Relaxed surfaces of BaLa3Ru7IrB8 (P-1)

Miller indices refer to the conventional cell with roughly a = 5.7 Å, b = 6.1 Å, c = 18.8 Å, alpha = 95.5°, beta = 90.5°, gamma = 72.2°. A slab's termination, or an adsorbate's site, needn't be the most stable one. Unless it was free, the lattice is the bulk crystal's, which may come from another functional.

A (001) slab with Ba2 beyond the crystal's formula (B16Ba4Ir2La6Ru14), relaxed in r2SCAN:
42
Lattice="5.6682 0 0 1.8283 5.7694 0 0 0 35.7019" pbc="T T F"
Ba 3.055 5.053 7.973
Ba 5.739 2.64 9
B 4.176 0.113 9.674
Ru 2.843 1.613 9.682
B 3.236 3.41 10.641
Ru 1.871 5.07 10.797
Ru 4.679 4.896 10.959
B 1.498 0.787 11.101
Ru 1.875 2.619 12.104
B 6.206 4.251 12.278
La 4.717 1.566 12.556
La 3.738 5.055 13.778
B 2.311 2.387 14.132
Ru 6.585 4.027 14.332
B 5.157 0.077 15.269
Ru 3.804 1.729 15.469
Ru 0.97 1.538 15.566
B 5.274 3.191 15.775
Ir 5.609 5.028 16.739
B 2.443 0.945 16.926
La 2.78 3.945 17.276
La 5.631 1.698 18.426
B 5.967 4.698 18.776
Ir 2.802 0.615 18.963
B 3.137 2.451 19.927
Ru 1.773 4.105 20.136
Ru 4.607 3.914 20.233
B 3.253 5.565 20.433
Ru 1.826 1.616 21.37
B 6.1 3.256 21.57
La 4.673 0.587 21.924
La 3.694 4.077 23.146
B 2.204 1.392 23.424
Ru 6.536 3.023 23.598
B 6.913 4.855 24.601
Ru 3.732 0.746 24.743
Ru 0.871 0.573 24.905
B 5.174 2.232 25.061
Ru 5.568 4.029 26.019
B 4.235 5.529 26.028
Ba 2.671 3.003 26.702
Ba 5.356 0.589 27.729

A (001) slab with B6Ba5IrLa3Ru5 beyond the crystal's formula (B62Ba12Ir8La24Ru54), relaxed in r2SCAN:
160
Lattice="6.9304 0 0 -0.6494 9.4373 0 0 0 54.4862" pbc="T T F"
Ba 1.638 5.068 7.925
Ba 4.753 8.112 7.886
Ba 5.154 2.948 9.069
Ba 1.932 0.309 9.167
Ru 6.125 6.187 9.733
B 4.193 5.687 9.756
B 0.378 4.772 10.67
Ru 6.285 0.249 10.779
Ru 2.539 4.997 10.769
Ru 0.839 2.778 10.897
Ru 3.915 7.455 10.902
B 4.282 0.039 10.953
B 2.885 2.993 11.22
B 6.071 7.705 11.161
Ru 4.265 1.686 12.098
Ru 0.529 6.407 12.11
B 6.438 1.829 12.24
B 2.612 6.556 12.275
La 4.967 4.641 12.561
La 1.185 9.316 12.705
La 1.46 3.534 13.734
La 4.634 8.239 13.765
B 0.058 6.189 14.118
B 3.862 1.495 14.152
Ru 5.997 1.727 14.31
Ru 2.212 6.433 14.333
B 0.342 0.38 15.281
B 3.5 5.1 15.268
Ru 2.479 0.604 15.478
Ru 5.623 5.316 15.473
Ru 3.894 3.066 15.572
Ru 0.103 7.777 15.569
B 6.021 3.281 15.775
B 2.234 7.998 15.77
Ir 0.43 1.981 16.733
Ir 3.576 6.7 16.738
B 2.578 2.182 16.927
B 5.719 6.882 16.925
La 4.891 0.219 17.274
La 1.104 4.935 17.28
La 4.584 3.811 18.442
La 0.792 8.527 18.439
B -0.04 1.88 18.774
B 3.105 6.596 18.778
Ir 2.102 2.048 18.955
Ir 5.247 6.769 18.96
B 3.459 0.754 19.914
B -0.33 5.473 19.917
Ru 5.595 0.976 20.138
Ru 1.805 5.694 20.14
Ru 0.076 3.443 20.242
Ru 3.215 8.162 20.242
B 2.2 3.652 20.427
B 5.34 8.371 20.431
Ru 3.48 2.299 21.356
Ru -0.31 7.019 21.361
B 5.624 2.558 21.569
B 1.834 7.277 21.571
La 1.057 0.497 21.96
La 4.197 5.217 21.959
La 0.719 4.11 23.164
La 3.86 8.827 23.164
B 3.064 2.14 23.413
B 6.204 6.859 23.415
Ru 5.192 2.322 23.594
Ru 1.403 7.041 23.596
B 6.539 1.033 24.584
B 2.75 5.752 24.584
Ru 1.703 1.22 24.752
Ru 4.843 5.938 24.753
Ru 3.124 3.68 24.867
Ru 6.264 8.398 24.869
B 5.268 3.887 25.014
B 1.478 8.606 25.015
Ru 6.586 2.593 26.086
Ru 2.797 7.311 26.088
B 1.711 2.809 26.208
B 4.851 7.528 26.21
Ba 4.15 0.867 26.684
Ba 0.36 5.586 26.685
Ba 3.842 4.504 27.801
Ba 0.052 9.222 27.802
B 6.281 2.562 28.276
B 2.491 7.28 28.278
Ru 1.405 2.778 28.398
Ru 4.546 7.496 28.4
B 2.724 1.483 29.472
B 5.864 6.202 29.472
Ru 4.868 1.691 29.617
Ru 1.078 6.409 29.619
Ru 6.289 4.151 29.733
Ru 2.499 8.869 29.734
B 1.452 4.337 29.902
B 4.593 9.056 29.902
Ru 2.799 3.048 30.891
Ru 5.94 7.767 30.893
B 4.928 3.231 31.071
B 1.138 7.949 31.073
La 0.341 1.262 31.322
La 3.483 5.98 31.322
La 3.794 0.155 32.526
La 0.005 4.872 32.528
B 2.368 2.812 32.915
B 5.508 7.532 32.917
Ru 4.511 3.07 33.126
Ru 0.722 7.79 33.13
B 5.792 1.718 34.055
B 2.002 6.437 34.059
Ru 0.986 1.927 34.244
Ru 4.126 6.647 34.244
Ru 2.397 4.395 34.347
Ru 5.537 9.113 34.349
B 4.532 4.616 34.569
B 0.743 9.335 34.572
Ir 5.886 3.32 35.526
Ir 2.1 8.041 35.531
B 1.096 3.493 35.708
B 4.242 8.21 35.713
La 3.41 1.563 36.047
La -0.383 6.279 36.044
La 6.891 0.433 37.212
La 3.097 5.154 37.206
B 5.413 3.208 37.561
B 1.624 7.907 37.559
Ir 0.626 3.389 37.748
Ir 3.771 8.108 37.753
B 1.968 2.092 38.716
B 5.111 6.808 38.712
Ru 4.099 2.312 38.918
Ru 0.308 7.023 38.914
Ru 2.372 0.048 39.009
Ru 5.509 4.773 39.013
B 4.509 0.272 39.205
B 0.702 4.989 39.218
Ru 1.99 3.656 40.153
Ru 5.135 8.362 40.176
B 0.339 8.594 40.334
B 4.144 3.9 40.368
La 6.498 1.85 40.721
La 2.742 6.556 40.753
La 3.016 0.773 41.782
La 6.165 5.448 41.925
B 1.589 3.533 42.212
B 4.694 8.26 42.246
Ru 3.673 3.682 42.377
Ru -0.063 8.403 42.388
B 5.061 2.384 43.326
B 1.317 7.096 43.266
B 0.569 0.613 43.534
Ru 0.287 2.634 43.585
Ru 3.363 7.311 43.589
Ru 5.496 0.403 43.708
Ru 1.662 5.092 43.717
B 3.824 5.317 43.817
B 0.009 4.402 44.73
Ru 5.007 3.903 44.753
Ba 2.919 0.343 45.319
Ba 5.978 7.141 45.417
Ba 6.379 1.977 46.601
Ba 2.563 5.021 46.561

A (001) slab with B6Ba5IrLa3Ru7 beyond the crystal's formula (B62Ba12Ir8La24Ru56), relaxed in r2SCAN:
162
Lattice="6.0522 0 0 2.6275 10.8067 0 0 0 54.4862" pbc="T T F"
Ba 3.91 3.85 7.915
Ba 2.644 9.171 8.182
Ba 6.786 6.082 8.966
Ba 2.665 0.548 9.118
B 5.784 1.451 9.701
Ru 6.742 3.213 9.663
Ru 4.912 8.046 10.077
B 2.558 3.408 10.549
B 6.763 8.809 10.649
Ru 3.76 5.227 10.703
Ru 7.995 10.582 10.846
Ru 4.379 2.46 10.94
B 5.565 4.232 11.107
Ru 2.508 7.809 11.062
B 3.776 9.518 11.161
Ru 1.406 4.42 12.066
Ru 5.649 9.786 12.121
B 4.152 0.808 12.266
B 2.598 6.108 12.293
La 1.192 1.404 12.526
La 5.537 6.719 12.651
La 4.228 3.388 13.751
La 2.535 8.756 13.784
B 1.241 3.935 14.104
B 5.618 9.34 14.158
Ru 4.093 0.364 14.314
Ru 2.42 5.731 14.344
B 5.954 0.521 15.249
B 4.263 5.91 15.299
Ru 1.07 2.302 15.444
Ru 5.434 7.715 15.487
Ru 6.105 4.949 15.578
Ru 4.372 10.357 15.563
B 2.908 1.355 15.766
B 7.27 6.742 15.784
Ir 4.767 1.582 16.726
Ir 3.068 6.981 16.745
B 5.987 3.354 16.92
B 4.253 8.776 16.929
La 2.892 3.944 17.286
La 7.224 9.361 17.276
La 1.604 0.557 18.437
La 5.949 5.956 18.443
B 4.556 1.148 18.77
B 2.854 6.55 18.783
Ir 5.77 2.92 18.954
Ir 4.055 8.331 18.962
B 1.575 3.167 19.916
B 5.913 8.574 19.916
Ru 2.739 4.971 20.141
Ru 7.079 10.376 20.135
Ru 3.412 2.214 20.24
Ru 7.75 7.616 20.242
B 4.579 4 20.428
B 2.865 9.406 20.432
Ru 6.434 4.151 21.357
Ru 4.723 9.56 21.361
B 3.239 0.583 21.57
B 1.522 5.986 21.57
La 6.323 1.136 21.959
La 4.61 6.54 21.96
La 3.297 3.134 23.165
La 7.637 8.538 23.164
B 6.298 3.729 23.414
B 4.588 9.133 23.415
Ru 3.152 0.101 23.595
Ru 1.438 5.501 23.594
B 5.001 0.343 24.584
B 3.287 5.747 24.583
Ru 6.166 2.092 24.753
Ru 4.454 7.496 24.753
Ru 5.137 4.741 24.868
Ru 3.426 10.144 24.869
B 1.98 1.139 25.015
B 6.319 6.541 25.014
Ru 3.814 1.356 26.087
Ru 2.102 6.759 26.086
B 4.933 3.094 26.209
B 3.22 8.497 26.209
Ba 1.922 3.778 26.685
Ba 6.262 9.182 26.684
Ba 0.608 0.412 27.802
Ba 4.947 5.816 27.802
B 3.649 1.097 28.277
B 1.937 6.5 28.277
Ru 4.767 2.834 28.399
Ru 3.055 8.238 28.4
B 6.602 3.052 29.471
B 4.89 8.456 29.472
Ru 1.731 4.853 29.618
Ru 6.072 10.256 29.618
Ru 2.415 2.098 29.733
Ru 6.755 7.501 29.733
B 3.581 3.847 29.902
B 7.922 9.25 29.903
Ru 5.429 4.09 30.891
Ru 3.719 9.496 30.892
B 2.283 0.462 31.073
B 6.621 5.864 31.072
La 5.285 1.057 31.321
La 3.572 6.459 31.323
La 2.258 3.055 32.527
La 6.599 8.457 32.526
B 5.342 3.607 32.916
B 3.635 9.011 32.916
Ru 2.147 0.039 33.129
Ru 6.486 5.437 33.126
B 4.003 0.19 34.058
B 2.292 5.591 34.054
Ru 5.169 1.976 34.246
Ru 3.459 7.381 34.244
Ru 8.47 10.026 34.345
Ru 4.13 4.621 34.351
B 0.955 1.023 34.57
B 5.296 6.423 34.57
Ir 2.812 1.27 35.532
Ir 7.154 6.666 35.524
B 4.025 3.043 35.716
B 2.303 8.447 35.703
La 0.926 3.633 36.05
La 5.26 9.041 36.043
La 5.689 0.246 37.2
La 3.985 5.636 37.21
B 2.595 0.836 37.566
B 6.957 6.221 37.557
Ir 2.089 8.016 37.742
Ir 3.815 2.608 37.76
B 5.673 2.836 38.72
B 3.939 8.255 38.702
Ru 6.838 4.64 38.923
Ru 5.104 10.048 38.909
Ru 1.46 1.888 39.042
Ru 5.775 7.283 38.999
B 2.627 3.669 39.237
B 6.946 9.087 39.187
Ru 2.737 9.267 40.142
Ru 4.488 3.826 40.172
B 5.591 5.657 40.328
B 1.288 0.255 40.382
La 4.353 0.803 40.736
La 2.622 6.241 40.702
La 5.673 8.278 41.835
La 1.338 2.787 41.96
B 4.43 3.383 42.22
B 2.559 8.889 42.194
Ru 5.56 5.211 42.365
Ru 3.751 10.577 42.421
B 1.381 5.479 43.325
Ru 2.649 7.188 43.424
B 5.644 10.765 43.38
Ru 4.203 1.73 43.546
Ru 3.214 4.415 43.64
B 4.446 6.188 43.837
Ru 7.449 9.77 43.783
B 6.024 0.782 43.937
Ru 6.297 6.951 44.409
Ru 1.839 0.977 44.823
B 2.797 2.739 44.785
Ba 5.916 3.643 45.368
Ba 4.423 8.916 45.521
Ba 2.513 5.826 46.304
Ba 4.672 0.341 46.572
